Relaxed surfaces of MoN4Si2 (P63/mmc)

Miller indices refer to the conventional cell with roughly a = 2.9 Å, c = 20.0 Å. A slab's termination, or an adsorbate's site, needn't be the most stable one. Unless it was free, the lattice is the bulk crystal's, which may come from another functional.

A (0001) slab (2 Mo, 8 N and 4 Si atoms), relaxed in r2SCAN:
14
Lattice="2.8947 0 0 -1.4473 2.5069 0 0 0 31.5939" pbc="T T F"
N 0 1.671 7.288
Si 1.447 0.836 7.782
N 1.447 0.836 9.518
Mo 0 0 10.762
N 1.447 0.836 12.007
Si 1.447 0.836 13.742
N 0 1.671 14.234
N 1.447 0.836 17.359
Si 0 1.671 17.852
N 0 1.671 19.587
Mo 0 0 20.832
N 0 1.671 22.076
Si 0 1.671 23.812
N 1.447 0.836 24.306
